Relaxed point defects in Be2P6Zn (P-1)

Each is one defect in a periodic cell, named by the atoms that it adds and removes. Nearby atoms may have rearranged, and its site needn't be the most stable one. Unless it was free, the lattice is the bulk crystal's, which may come from another functional.

One P vacancy (Be32P95Zn16, charge -3), relaxed in r2SCAN:
143
Lattice="-1.0413 -6.9589 -7.228 0.0346 -7.0368 7.2284 -24.4184 0.0032 0.0016" pbc="T T T"
Zn -22.034 -6.483 -6.539
P -2.873 -6.867 -6.161
P -7.44 -6.481 -5.921
Be -8.829 -8.171 -5.813
P -12.503 -6.203 -5.573
Be -13.816 -7.837 -5.473
Be -17.286 -5.561 -5.104
P -18.652 -7.404 -5.015
Be -24.688 -8.759 -4.565
P -23.368 -7.011 -4.626
P -24.644 -5.211 -4.542
Zn -4.294 -9.556 -4.276
P -3.941 -7.186 -4.274
Zn -5.932 -5.949 -4.168
P -9.891 -8.058 -3.957
Be -9.722 -4.64 -3.935
P -11.302 -9.77 -3.768
P -11.129 -6.245 -3.813
P -14.918 -7.72 -3.523
P -14.694 -4.228 -3.5
Be -16.246 -9.384 -3.343
P -16.114 -5.886 -3.304
P -20.019 -10.396 -3.058
Zn -19.969 -7.98 -3.1
P -19.589 -3.304 -3.006
P -21.986 -6.732 -2.943
Zn -21.652 -4.349 -2.922
P -1.296 -8.706 -2.671
P -2.825 -10.28 -2.552
P -2.563 -6.904 -2.586
Be -1.24 -5.159 -2.65
P -2.322 -3.284 -2.552
P -7.466 -10.079 -2.284
P -6.959 -3.089 -2.282
P -8.963 -11.686 -2.165
Be -8.622 -8.195 -2.194
P -7.219 -6.492 -2.248
P -8.465 -4.685 -2.17
P -13.692 -11.343 -1.853
Be -12.506 -9.652 -1.948
Be -12.244 -6.215 -1.886
Be -12.006 -2.672 -1.922
P -13.575 -7.827 -1.779
P -13.29 -4.378 -1.791
P -17.278 -9.282 -1.456
Be -17.14 -5.786 -1.417
P -18.26 -3.868 -1.354
P -16.744 -2.3 -1.439
P -18.724 -10.895 -1.345
P -18.509 -7.469 -1.323
Be -17.239 -12.638 -1.162
P -23.062 -7.05 -1.053
P -23.372 -10.665 -1.002
P -22.88 -3.67 -1.001
P -24.879 -12.279 -0.916
Be -24.414 -8.748 -0.946
P -24.373 -5.293 -0.922
Be -23.917 -1.751 -0.944
P -3.856 -9.829 -0.674
Zn -3.87 -7.435 -0.672
P -3.353 -2.834 -0.671
P -6.336 -13.197 -0.581
Zn -5.992 -10.819 -0.565
P -5.842 -6.198 -0.557
Zn -5.492 -3.82 -0.558
Be -9.95 -11.601 -0.255
P -9.65 -8.17 -0.27
P -9.136 -1.157 -0.271
P -11.311 -13.27 -0.227
P -11.134 -9.804 -0.226
P -10.787 -6.28 -0.204
Be -9.431 -4.6 -0.247
P -10.602 -2.801 -0.194
P -14.142 -0.849 0.088
P -14.678 -7.892 0.153
P -14.347 -4.313 0.155
Be -15.453 -2.503 0.221
Be -16.141 -9.594 0.305
P -15.793 -5.967 0.27
P -15.953 -11.757 0.571
Zn -19.898 -10.147 0.565
P -19.577 -7.766 0.572
Zn -19.392 -3.143 0.574
P -19.023 -0.769 0.566
P -22.047 -11.12 0.687
Zn -21.52 -6.52 0.692
P -21.546 -4.122 0.686
P -1.034 -8.67 0.942
P -0.534 -1.675 0.942
Be -1.489 -12.2 0.968
P -2.539 -10.286 1.028
Be -0.978 -5.212 0.969
P -2.035 -3.293 1.028
P -2.335 -6.905 1.067
P -6.919 -6.522 1.327
P -8.652 -11.719 1.439
P -7.163 -10.114 1.362
Be -8.304 -8.244 1.42
P -6.668 -3.105 1.367
P -8.152 -4.714 1.456
Be -13.797 -11.511 1.685
P -12.302 -9.754 1.665
P -11.887 -6.26 1.721
P -11.684 -2.687 1.741
Be -13.247 -7.863 1.818
Be -12.943 -4.424 1.818
P -16.435 -2.316 2.131
P -17.042 -9.252 2.185
Be -16.803 -5.792 2.229
P -18.252 -7.423 2.303
P -17.941 -3.899 2.285
P -18.523 -10.856 2.351
P -23.081 -10.677 2.566
P -22.822 -7.054 2.619
P -22.569 -3.676 2.568
Be -24.151 -8.8 2.666
P -24.094 -5.253 2.692
Zn -3.756 -9.594 2.951
P -3.401 -7.225 2.955
P -5.87 -10.585 3.072
Zn -5.391 -5.986 3.063
P -5.37 -3.583 3.074
P -9.391 -8.197 3.271
Be -9.175 -4.673 3.326
P -10.847 -9.874 3.393
P -10.541 -6.328 3.463
P -14.34 -7.768 3.739
P -14.028 -4.252 3.703
Be -15.744 -9.379 3.892
P -15.478 -5.895 3.99
Zn -19.415 -7.941 4.273
P -21.459 -6.759 4.323
Zn -21.093 -4.393 4.304
P -0.759 -8.747 4.556
P -2.024 -6.942 4.643
Be -0.701 -5.198 4.582
Be -8.092 -8.267 5.033
P -6.684 -6.54 4.97
Be -11.699 -6.234 5.316
P -12.984 -7.895 5.466
P -17.803 -7.433 5.985
P -22.538 -7.083 6.193
Zn -3.329 -7.478 6.555

One P vacancy (Be32P95Zn16, charge -2, atomic moments summing to 0.5 μB), relaxed in r2SCAN:
143
Lattice="-1.0413 -6.9589 -7.228 0.0346 -7.0368 7.2284 -24.4184 0.0032 0.0016" pbc="T T T"
Zn -22.047 -6.492 -6.542
P -2.873 -6.868 -6.163
P -7.442 -6.465 -5.912
Be -8.822 -8.163 -5.806
P -12.476 -6.195 -5.555
Be -13.793 -7.817 -5.438
Be -17.32 -5.635 -5.076
P -18.683 -7.429 -5.003
Be -24.692 -8.765 -4.567
P -23.368 -7.02 -4.627
P -24.639 -5.218 -4.544
Zn -4.289 -9.556 -4.283
P -3.941 -7.188 -4.276
Zn -5.925 -5.943 -4.164
P -9.889 -8.049 -3.948
Be -9.717 -4.614 -3.921
P -11.303 -9.748 -3.768
P -11.112 -6.227 -3.794
P -14.917 -7.721 -3.507
P -14.693 -4.23 -3.49
Be -16.245 -9.39 -3.353
P -16.114 -5.892 -3.291
P -20.031 -10.405 -3.076
Zn -19.986 -7.995 -3.085
P -19.581 -3.331 -3.015
P -21.99 -6.739 -2.94
Zn -21.658 -4.36 -2.923
P -1.3 -8.709 -2.674
Be -1.24 -5.163 -2.652
P -2.827 -10.283 -2.556
P -2.565 -6.905 -2.589
P -2.323 -3.287 -2.552
P -7.458 -10.068 -2.279
P -6.951 -3.077 -2.277
P -8.957 -11.672 -2.16
Be -8.613 -8.188 -2.184
P -7.214 -6.483 -2.244
P -8.457 -4.672 -2.165
Be -12.507 -9.642 -1.944
Be -12.233 -6.199 -1.876
Be -12.016 -2.637 -1.891
P -13.729 -11.311 -1.823
P -13.565 -7.811 -1.771
P -13.281 -4.361 -1.787
P -17.264 -9.328 -1.464
P -18.751 -10.904 -1.36
Be -17.139 -5.792 -1.411
P -18.259 -3.877 -1.353
P -16.754 -2.294 -1.449
P -18.485 -7.502 -1.321
Be -17.367 -12.649 -1.243
P -23.063 -7.058 -1.051
P -23.373 -10.672 -1.01
Be -24.417 -8.755 -0.95
P -22.878 -3.676 -1.004
P -24.875 -12.287 -0.925
P -24.37 -5.297 -0.926
Be -23.918 -1.756 -0.948
P -3.851 -9.831 -0.675
Zn -3.87 -7.438 -0.673
P -3.352 -2.833 -0.674
P -6.338 -13.19 -0.571
Zn -5.985 -10.814 -0.564
P -5.84 -6.196 -0.553
Zn -5.484 -3.819 -0.557
P -9.645 -8.161 -0.261
P -9.135 -1.143 -0.264
P -11.303 -13.257 -0.223
Be -9.941 -11.587 -0.249
P -11.13 -9.793 -0.22
P -10.779 -6.271 -0.2
Be -9.421 -4.592 -0.244
P -10.594 -2.79 -0.191
P -14.138 -0.725 0.122
P -14.671 -7.877 0.154
P -14.339 -4.277 0.153
Be -15.469 -2.432 0.225
Be -16.084 -9.671 0.272
P -15.793 -5.94 0.269
P -15.977 -11.995 0.555
Zn -19.911 -10.169 0.567
P -19.57 -7.792 0.561
Zn -19.411 -3.144 0.564
P -19.035 -0.773 0.559
P -22.055 -11.133 0.682
Zn -21.518 -6.532 0.686
P -21.549 -4.134 0.684
P -1.036 -8.674 0.939
P -0.534 -1.676 0.939
Be -1.485 -12.206 0.963
P -2.538 -10.291 1.026
Be -0.979 -5.214 0.964
P -2.033 -3.296 1.022
P -2.335 -6.908 1.065
P -6.917 -6.511 1.332
P -8.649 -11.7 1.445
P -7.156 -10.102 1.364
Be -8.299 -8.233 1.429
P -6.657 -3.095 1.369
P -8.144 -4.7 1.458
Be -13.749 -11.503 1.73
P -12.293 -9.734 1.674
P -11.88 -6.247 1.72
P -11.672 -2.681 1.744
Be -13.244 -7.846 1.823
Be -12.936 -4.415 1.819
P -16.45 -2.319 2.136
P -17.019 -9.322 2.169
Be -16.81 -5.801 2.211
P -18.53 -10.897 2.346
P -18.216 -7.481 2.267
P -17.956 -3.911 2.27
P -23.079 -10.682 2.563
P -22.825 -7.061 2.609
P -22.572 -3.683 2.564
Be -24.154 -8.804 2.663
P -24.096 -5.259 2.686
Zn -3.75 -9.595 2.951
P -3.402 -7.226 2.952
P -5.868 -10.577 3.075
Zn -5.387 -5.981 3.067
P -5.367 -3.577 3.077
P -9.391 -8.174 3.282
Be -9.166 -4.653 3.325
P -10.855 -9.844 3.418
P -10.533 -6.305 3.461
P -14.356 -7.756 3.74
P -14.026 -4.249 3.698
Be -15.743 -9.387 3.891
P -15.49 -5.885 3.962
Zn -19.428 -7.966 4.233
P -21.459 -6.769 4.308
Zn -21.105 -4.404 4.295
P -0.762 -8.749 4.554
P -2.026 -6.945 4.64
Be -0.703 -5.201 4.576
Be -8.085 -8.254 5.04
P -6.683 -6.528 4.976
Be -11.691 -6.186 5.315
P -12.998 -7.835 5.479
P -17.842 -7.447 5.96
P -22.533 -7.092 6.184
Zn -3.33 -7.477 6.556

One interstitial Be atom (Be33P96Zn16, charge +2), relaxed in r2SCAN:
145
Lattice="-1.0413 -6.9589 -7.228 0.0346 -7.0368 7.2284 -24.4184 0.0032 0.0016" pbc="T T T"
Zn -22.107 -6.509 -6.561
P -2.866 -6.874 -6.163
P -7.433 -6.47 -5.864
Be -8.786 -8.178 -5.751
P -12.405 -6.187 -5.474
Be -13.827 -7.789 -5.376
Be -17.412 -5.768 -5.095
P -18.775 -7.483 -5.018
Be -24.709 -8.78 -4.57
P -23.397 -7.037 -4.641
P -24.653 -5.229 -4.552
Zn -4.259 -9.557 -4.274
P -3.932 -7.198 -4.279
Zn -5.871 -5.925 -4.129
P -9.845 -8.086 -3.871
Be -9.632 -4.596 -3.813
P -11.31 -9.736 -3.734
P -11.04 -6.25 -3.706
P -14.924 -7.721 -3.492
P -14.651 -4.212 -3.489
Be -16.304 -9.364 -3.36
P -16.096 -5.877 -3.357
P -20.076 -10.427 -3.11
Zn -20.077 -8.027 -3.098
P -19.571 -3.43 -3.11
P -22.029 -6.759 -2.952
Zn -21.69 -4.398 -2.951
P -1.31 -8.722 -2.675
Be -1.247 -5.173 -2.658
P -2.565 -6.913 -2.587
P -2.33 -3.298 -2.551
P -2.833 -10.296 -2.549
P -8.911 -11.654 -2.153
P -7.412 -10.056 -2.243
P -7.174 -6.471 -2.207
P -6.911 -3.057 -2.235
Be -8.537 -8.184 -2.132
P -8.404 -4.654 -2.095
Be -12.524 -9.619 -1.879
P -13.771 -11.345 -1.783
P -13.567 -7.784 -1.751
Be -12.221 -6.181 -1.815
P -13.265 -4.348 -1.755
Be -12.017 -2.621 -1.822
P -17.303 -9.31 -1.49
Be -17.177 -5.784 -1.477
P -16.799 -2.313 -1.487
P -18.793 -10.907 -1.404
P -18.531 -7.501 -1.368
P -18.29 -3.909 -1.402
P -23.092 -7.076 -1.064
P -23.386 -10.689 -1.026
Be -24.432 -8.774 -0.954
P -22.883 -3.691 -1.024
Be -23.929 -1.777 -0.954
P -24.884 -12.303 -0.937
P -24.382 -5.305 -0.937
P -3.846 -9.826 -0.666
Zn -3.843 -7.442 -0.67
P -3.339 -2.827 -0.669
P -6.327 -13.185 -0.517
Zn -5.942 -10.813 -0.524
P -5.81 -6.183 -0.516
Zn -5.433 -3.812 -0.518
Be -9.867 -11.577 -0.271
P -11.255 -13.269 -0.189
P -11.068 -9.749 -0.178
P -9.579 -8.121 -0.217
P -10.757 -6.258 -0.162
Be -9.397 -4.576 -0.197
P -10.569 -2.765 -0.154
P -9.081 -1.147 -0.219
P -14.856 -11.221 0.148
P -16.324 -12.858 0.219
Be -16.042 -9.415 0.213
P -14.682 -7.736 0.162
P -15.827 -5.858 0.22
P -14.359 -4.224 0.169
Be -15.539 -2.42 0.214
P -14.174 -0.741 0.163
Zn -19.973 -10.177 0.525
P -19.602 -7.805 0.519
Zn -19.468 -3.178 0.527
P -19.1 -0.805 0.518
P -22.081 -11.159 0.671
Zn -21.568 -6.548 0.668
P -21.575 -4.161 0.671
P -1.041 -8.688 0.938
P -0.538 -1.689 0.937
Be -1.486 -12.215 0.954
P -2.539 -10.302 1.028
Be -0.984 -5.218 0.954
P -2.036 -3.303 1.029
P -2.329 -6.915 1.062
P -7.138 -10.064 1.409
P -6.886 -6.487 1.367
P -6.631 -3.087 1.405
P -8.615 -11.683 1.488
Be -8.243 -8.19 1.48
P -8.12 -4.684 1.489
Be -10.959 -11.5 1.661
P -12.178 -9.613 1.771
P -11.863 -6.211 1.753
P -11.662 -2.631 1.77
Be -13.472 -11.369 1.855
Be -13.286 -7.751 1.85
Be -12.934 -4.373 1.852
P -17.002 -9.337 2.123
Be -16.877 -5.809 2.134
P -16.5 -2.336 2.124
P -18.503 -10.931 2.24
P -18.238 -7.524 2.212
P -17.999 -3.932 2.242
P -23.094 -10.694 2.553
P -22.859 -7.076 2.587
P -22.592 -3.696 2.55
Be -24.17 -8.819 2.659
P -24.117 -5.268 2.676
Zn -3.721 -9.595 2.95
P -3.389 -7.237 2.951
P -5.856 -10.56 3.11
Zn -5.325 -5.964 3.09
P -5.342 -3.565 3.107
Be -9.137 -4.628 3.347
P -9.309 -8.1 3.354
P -10.764 -9.762 3.516
P -10.511 -6.273 3.496
P -14.389 -7.759 3.737
P -14.122 -4.248 3.719
Be -15.765 -9.401 3.87
P -15.561 -5.915 3.871
Zn -19.539 -8.067 4.131
P -21.49 -6.797 4.275
Zn -21.153 -4.437 4.275
P -0.772 -8.761 4.554
P -2.028 -6.952 4.644
Be -0.71 -5.212 4.571
P -6.639 -6.51 5.01
Be -8.003 -8.222 5.095
Be -11.688 -6.219 5.356
P -13.028 -7.822 5.476
Be -16.638 -5.822 5.75
P -17.991 -7.539 5.862
P -22.554 -7.115 6.162
Zn -3.304 -7.482 6.564

One interstitial Be atom (Be33P96Zn16, charge -2), loosely relaxed in r2SCAN:
145
Lattice="-1.0413 -6.9589 -7.228 0.0346 -7.0368 7.2284 -24.4184 0.0032 0.0016" pbc="T T T"
Zn -22.103 -6.501 -6.542
P -2.737 -6.951 -6.136
Be -8.819 -8.156 -5.773
P -7.446 -6.447 -5.839
P -12.414 -6.167 -5.487
Be -13.767 -7.765 -5.396
Be -17.396 -5.772 -5.103
P -18.764 -7.484 -5.02
P -23.388 -7.023 -4.626
Be -24.684 -8.792 -4.534
P -24.635 -5.197 -4.543
Zn -4.273 -9.569 -4.261
P -3.894 -7.187 -4.273
Zn -5.892 -5.895 -4.134
P -9.888 -8.058 -3.888
Be -9.692 -4.577 -3.884
P -11.324 -9.733 -3.753
P -11.063 -6.214 -3.741
P -14.911 -7.724 -3.504
P -14.649 -4.212 -3.504
Be -16.284 -9.362 -3.361
P -16.096 -5.884 -3.362
P -20.058 -10.409 -3.108
Zn -20.066 -8.012 -3.099
P -19.556 -3.413 -3.112
P -21.995 -6.72 -2.96
Zn -21.673 -4.377 -2.961
P -1.285 -8.727 -2.648
P -2.537 -6.911 -2.569
Be -1.227 -5.165 -2.646
P -2.834 -10.287 -2.529
P -2.312 -3.294 -2.546
P -7.5 -10.053 -2.27
P -8.981 -11.675 -2.157
P -7.192 -6.467 -2.218
P -6.978 -3.043 -2.213
Be -8.588 -8.17 -2.145
P -8.453 -4.664 -2.125
Be -12.494 -9.61 -1.865
Be -12.2 -6.182 -1.853
Be -12.003 -2.618 -1.876
P -13.76 -11.343 -1.774
P -13.56 -7.781 -1.76
P -13.255 -4.343 -1.779
P -17.29 -9.305 -1.488
Be -17.159 -5.79 -1.482
P -16.786 -2.312 -1.487
P -18.779 -10.905 -1.404
P -18.523 -7.498 -1.365
P -18.278 -3.909 -1.404
P -23.065 -7.08 -1.075
P -23.374 -10.657 -1.005
P -22.856 -3.69 -1.021
P -24.875 -12.273 -0.922
Be -24.429 -8.738 -0.903
P -24.355 -5.305 -0.926
Be -23.912 -1.783 -0.946
P -3.888 -9.805 -0.681
P -3.33 -2.844 -0.658
Zn -6.033 -10.674 -0.582
Zn -3.803 -7.422 -0.62
P -5.807 -6.182 -0.537
Zn -5.469 -3.81 -0.532
P -6.142 -13.074 -0.351
P -11.268 -13.245 -0.171
Be -9.903 -11.567 -0.23
P -11.088 -9.764 -0.168
P -9.609 -8.123 -0.224
P -10.769 -6.25 -0.164
Be -9.408 -4.577 -0.214
P -10.591 -2.77 -0.18
P -9.116 -1.131 -0.226
P -14.858 -11.224 0.15
P -14.348 -4.225 0.149
P -16.328 -12.865 0.208
Be -16.022 -9.416 0.21
P -14.665 -7.742 0.158
P -15.82 -5.863 0.214
Be -15.517 -2.422 0.21
P -14.163 -0.746 0.155
Zn -19.964 -10.178 0.525
P -19.599 -7.806 0.522
Zn -19.458 -3.184 0.526
P -19.097 -0.81 0.52
P -22.069 -11.156 0.684
Zn -21.576 -6.561 0.68
P -21.558 -4.168 0.686
Be -4.56 -12.342 0.896
Be -1.465 -12.233 0.968
P -0.922 -8.6 0.962
Be -0.966 -5.23 0.978
P -2.031 -3.344 1.046
P -0.489 -1.787 0.96
P -3.108 -10.852 1.078
P -2.259 -6.913 1.08
P -7.157 -10.055 1.429
P -6.882 -6.488 1.354
P -6.641 -3.076 1.397
P -8.634 -11.673 1.474
Be -8.27 -8.18 1.489
P -8.122 -4.684 1.479
P -12.215 -9.661 1.741
P -11.685 -2.646 1.746
Be -13.444 -11.384 1.833
Be -13.232 -7.814 1.838
P -11.876 -6.217 1.756
Be -12.929 -4.384 1.845
P -16.99 -9.333 2.123
Be -16.857 -5.811 2.129
P -16.485 -2.337 2.12
P -18.492 -10.928 2.239
P -18.231 -7.523 2.212
P -17.987 -3.931 2.243
P -23.075 -10.66 2.563
P -22.814 -7.073 2.631
P -22.558 -3.696 2.579
Be -24.144 -8.766 2.653
P -24.085 -5.268 2.701
P -3.385 -7.236 2.937
Zn -3.715 -9.583 2.952
Zn -5.374 -5.985 3.11
P -5.366 -3.564 3.113
P -5.881 -10.514 3.167
Be -9.153 -4.623 3.339
P -9.337 -8.109 3.361
P -10.821 -9.782 3.464
P -10.516 -6.266 3.493
P -14.373 -7.767 3.725
P -14.11 -4.246 3.726
Be -15.747 -9.403 3.868
P -15.551 -5.921 3.866
Zn -19.53 -8.05 4.141
P -21.449 -6.747 4.324
Zn -21.128 -4.404 4.323
P -0.743 -8.761 4.564
P -2.014 -6.956 4.647
Be -0.707 -5.203 4.584
P -6.774 -6.531 4.92
Be -8.079 -8.204 5.075
Be -11.662 -6.224 5.375
P -13.022 -7.822 5.467
Be -16.622 -5.83 5.743
P -17.982 -7.541 5.864
P -22.548 -7.098 6.188
Zn -3.267 -7.511 6.581

One interstitial Be atom (Be33P96Zn16, charge +1, atomic moments summing to 0.4 μB), loosely relaxed in r2SCAN:
145
Lattice="-1.0413 -6.9589 -7.228 0.0346 -7.0368 7.2284 -24.4184 0.0032 0.0016" pbc="T T T"
Zn -22.103 -6.511 -6.561
P -2.867 -6.874 -6.163
P -7.433 -6.464 -5.862
Be -8.796 -8.173 -5.736
P -12.407 -6.212 -5.471
Be -13.822 -7.807 -5.387
Be -17.406 -5.775 -5.097
P -18.776 -7.486 -5.017
Be -24.708 -8.78 -4.569
P -23.396 -7.036 -4.641
P -24.653 -5.228 -4.552
Zn -4.27 -9.553 -4.275
P -3.936 -7.191 -4.278
Zn -5.884 -5.916 -4.124
P -9.87 -8.095 -3.862
Be -9.643 -4.602 -3.829
P -11.312 -9.769 -3.732
P -11.021 -6.239 -3.717
P -14.918 -7.727 -3.494
P -14.641 -4.217 -3.494
Be -16.298 -9.369 -3.361
P -16.092 -5.883 -3.357
P -20.074 -10.429 -3.112
Zn -20.074 -8.029 -3.098
P -19.572 -3.432 -3.111
P -22.027 -6.759 -2.951
Zn -21.689 -4.398 -2.952
P -1.311 -8.722 -2.676
Be -1.25 -5.171 -2.658
P -2.566 -6.913 -2.586
P -2.837 -10.293 -2.549
P -2.331 -3.295 -2.548
P -7.419 -10.048 -2.235
P -7.186 -6.466 -2.21
P -6.917 -3.042 -2.229
P -8.915 -11.657 -2.143
Be -8.553 -8.179 -2.133
P -8.41 -4.643 -2.102
Be -12.516 -9.626 -1.876
P -13.771 -11.346 -1.775
P -13.556 -7.783 -1.753
Be -12.205 -6.178 -1.828
P -13.254 -4.346 -1.762
Be -12.007 -2.628 -1.845
P -17.301 -9.314 -1.49
Be -17.17 -5.792 -1.477
P -16.798 -2.317 -1.49
P -18.792 -10.91 -1.404
P -18.53 -7.505 -1.368
P -18.288 -3.914 -1.405
P -23.093 -7.075 -1.065
P -23.385 -10.689 -1.025
Be -24.435 -8.773 -0.954
P -22.881 -3.691 -1.025
Be -23.93 -1.776 -0.953
P -24.886 -12.301 -0.937
P -24.382 -5.303 -0.936
P -3.851 -9.824 -0.665
Zn -3.851 -7.439 -0.668
P -3.345 -2.827 -0.667
P -6.316 -13.172 -0.511
Zn -5.958 -10.802 -0.512
P -5.811 -6.175 -0.526
Zn -5.447 -3.808 -0.518
Be -9.872 -11.568 -0.255
P -11.257 -13.268 -0.182
P -11.069 -9.743 -0.172
P -9.578 -8.119 -0.214
P -10.752 -6.251 -0.161
Be -9.394 -4.567 -0.201
P -10.569 -2.762 -0.164
P -9.078 -1.148 -0.214
P -16.332 -12.87 0.214
P -14.861 -11.233 0.154
Be -16.034 -9.421 0.212
P -14.674 -7.742 0.16
P -15.826 -5.867 0.218
P -14.355 -4.231 0.164
Be -15.533 -2.427 0.21
P -14.171 -0.749 0.155
Zn -19.966 -10.183 0.526
P -19.605 -7.81 0.519
Zn -19.463 -3.184 0.523
P -19.1 -0.811 0.517
P -22.077 -11.161 0.67
Zn -21.566 -6.55 0.667
P -21.574 -4.162 0.67
P -1.042 -8.686 0.938
P -0.536 -1.688 0.939
Be -1.49 -12.213 0.955
P -2.542 -10.299 1.028
Be -0.987 -5.215 0.955
P -2.037 -3.299 1.028
P -2.33 -6.913 1.065
P -7.146 -10.056 1.418
P -6.887 -6.484 1.362
P -6.632 -3.081 1.407
P -8.616 -11.681 1.491
Be -8.252 -8.173 1.494
P -8.119 -4.68 1.486
Be -10.991 -11.501 1.677
P -12.193 -9.62 1.771
P -11.858 -6.218 1.76
Be -12.928 -4.382 1.847
P -11.659 -2.645 1.764
Be -13.461 -11.382 1.851
Be -13.275 -7.758 1.854
P -16.999 -9.338 2.123
Be -16.87 -5.813 2.132
P -16.497 -2.338 2.122
P -18.498 -10.935 2.241
P -18.238 -7.527 2.21
P -17.997 -3.935 2.239
P -23.093 -10.694 2.55
P -22.858 -7.075 2.586
P -22.589 -3.697 2.551
Be -24.171 -8.818 2.658
P -24.115 -5.267 2.676
Zn -3.73 -9.591 2.953
P -3.395 -7.231 2.952
P -5.858 -10.552 3.117
Zn -5.344 -5.962 3.093
P -5.348 -3.562 3.114
Be -9.129 -4.63 3.348
P -9.3 -8.04 3.367
P -10.759 -9.767 3.488
P -10.504 -6.239 3.503
P -14.383 -7.763 3.735
P -14.115 -4.252 3.719
Be -15.756 -9.406 3.868
P -15.559 -5.918 3.871
Zn -19.538 -8.07 4.127
P -21.49 -6.798 4.276
Zn -21.15 -4.437 4.277
P -0.771 -8.761 4.553
P -2.027 -6.952 4.642
Be -0.713 -5.209 4.571
P -6.635 -6.51 5.018
Be -8.006 -8.203 5.097
Be -11.681 -6.216 5.361
P -13.018 -7.827 5.471
Be -16.637 -5.83 5.747
P -17.995 -7.546 5.858
P -22.554 -7.114 6.164
Zn -3.311 -7.479 6.563

One interstitial Be atom (Be33P96Zn16, charge -1, atomic moments summing to 0.4 μB), loosely relaxed in r2SCAN:
145
Lattice="-1.0413 -6.9589 -7.228 0.0346 -7.0368 7.2284 -24.4184 0.0032 0.0016" pbc="T T T"
Zn -22.101 -6.499 -6.548
P -2.774 -6.934 -6.143
P -7.448 -6.448 -5.854
Be -8.819 -8.164 -5.755
P -12.408 -6.162 -5.48
Be -13.761 -7.762 -5.388
Be -17.395 -5.767 -5.098
P -18.764 -7.481 -5.017
P -23.391 -7.022 -4.632
Be -24.691 -8.786 -4.547
P -24.639 -5.202 -4.544
Zn -4.271 -9.568 -4.258
P -3.903 -7.192 -4.269
Zn -5.877 -5.892 -4.142
P -9.885 -8.06 -3.877
Be -9.684 -4.584 -3.871
P -11.318 -9.736 -3.735
P -11.062 -6.219 -3.734
P -14.909 -7.72 -3.503
P -14.647 -4.206 -3.505
Be -16.285 -9.358 -3.36
P -16.087 -5.877 -3.359
P -20.06 -10.415 -3.109
Zn -20.065 -8.016 -3.098
P -19.563 -3.417 -3.109
P -22.004 -6.735 -2.959
Zn -21.677 -4.385 -2.964
P -1.285 -8.724 -2.653
P -2.539 -6.914 -2.57
Be -1.232 -5.164 -2.648
P -2.315 -3.289 -2.555
P -2.83 -10.285 -2.531
P -7.49 -10.053 -2.27
P -7.181 -6.463 -2.219
P -6.969 -3.05 -2.213
P -8.961 -11.671 -2.14
Be -8.58 -8.165 -2.142
P -8.446 -4.666 -2.119
Be -12.5 -9.61 -1.857
Be -12.001 -2.614 -1.86
P -13.763 -11.341 -1.771
P -13.563 -7.78 -1.755
Be -12.205 -6.182 -1.849
P -13.26 -4.343 -1.773
P -17.29 -9.302 -1.488
Be -17.158 -5.784 -1.48
P -16.786 -2.307 -1.486
P -18.78 -10.899 -1.401
P -18.522 -7.495 -1.365
P -18.277 -3.903 -1.405
P -23.071 -7.076 -1.072
P -23.375 -10.663 -1.014
P -22.862 -3.692 -1.025
Be -23.915 -1.783 -0.951
P -24.88 -12.275 -0.929
Be -24.429 -8.746 -0.905
P -24.362 -5.304 -0.929
P -3.894 -9.81 -0.688
P -3.333 -2.856 -0.664
Zn -6.028 -10.691 -0.574
Zn -3.805 -7.427 -0.624
P -6.249 -13.142 -0.451
P -5.806 -6.187 -0.526
Zn -5.466 -3.811 -0.527
P -11.271 -13.241 -0.167
Be -9.903 -11.57 -0.217
P -11.077 -9.762 -0.167
P -9.606 -8.12 -0.22
P -10.768 -6.249 -0.165
Be -9.405 -4.578 -0.209
P -10.579 -2.768 -0.17
P -9.115 -1.123 -0.218
P -16.32 -12.855 0.215
P -14.852 -11.217 0.157
Be -16.023 -9.41 0.211
P -14.663 -7.736 0.165
P -15.815 -5.857 0.216
P -14.345 -4.22 0.158
Be -15.517 -2.415 0.211
P -14.16 -0.737 0.164
Zn -19.962 -10.175 0.53
P -19.597 -7.8 0.522
Zn -19.457 -3.179 0.526
P -19.095 -0.802 0.521
P -22.071 -11.151 0.68
Zn -21.572 -6.555 0.678
P -21.562 -4.162 0.681
Be -4.573 -12.372 0.838
P -0.513 -1.782 0.947
Be -1.465 -12.234 0.964
P -0.977 -8.665 0.953
Be -0.968 -5.232 0.97
P -2.041 -3.345 1.048
P -3.107 -10.844 1.068
P -2.253 -6.931 1.068
P -7.15 -10.064 1.426
P -6.884 -6.484 1.362
P -6.642 -3.079 1.4
P -8.633 -11.673 1.486
Be -8.266 -8.186 1.486
P -8.124 -4.684 1.485
Be -13.431 -11.371 1.843
P -12.176 -9.646 1.757
Be -13.225 -7.807 1.843
P -11.87 -6.21 1.753
Be -12.923 -4.376 1.849
P -11.666 -2.642 1.759
P -16.991 -9.329 2.124
Be -16.857 -5.805 2.131
P -16.485 -2.333 2.121
P -18.49 -10.924 2.245
P -18.23 -7.519 2.214
P -17.987 -3.926 2.241
P -23.08 -10.664 2.558
Be -24.155 -8.776 2.639
P -22.827 -7.072 2.619
P -22.568 -3.697 2.569
P -24.096 -5.268 2.693
Zn -3.717 -9.582 2.948
P -3.382 -7.237 2.923
Zn -5.345 -5.975 3.102
P -5.363 -3.563 3.111
P -5.876 -10.521 3.161
Be -9.15 -4.63 3.346
P -9.339 -8.104 3.359
P -10.791 -9.778 3.49
P -10.521 -6.265 3.497
P -14.372 -7.76 3.726
P -14.109 -4.244 3.725
Be -15.748 -9.397 3.869
P -15.549 -5.915 3.87
Zn -19.529 -8.053 4.141
P -21.46 -6.763 4.313
Zn -21.132 -4.416 4.308
P -0.746 -8.757 4.556
P -2.02 -6.956 4.637
Be -0.709 -5.204 4.58
P -6.697 -6.511 4.98
Be -8.057 -8.21 5.094
Be -11.667 -6.222 5.379
P -13.025 -7.819 5.472
Be -16.621 -5.822 5.748
P -17.982 -7.536 5.865
P -22.553 -7.097 6.183
Zn -3.282 -7.526 6.557
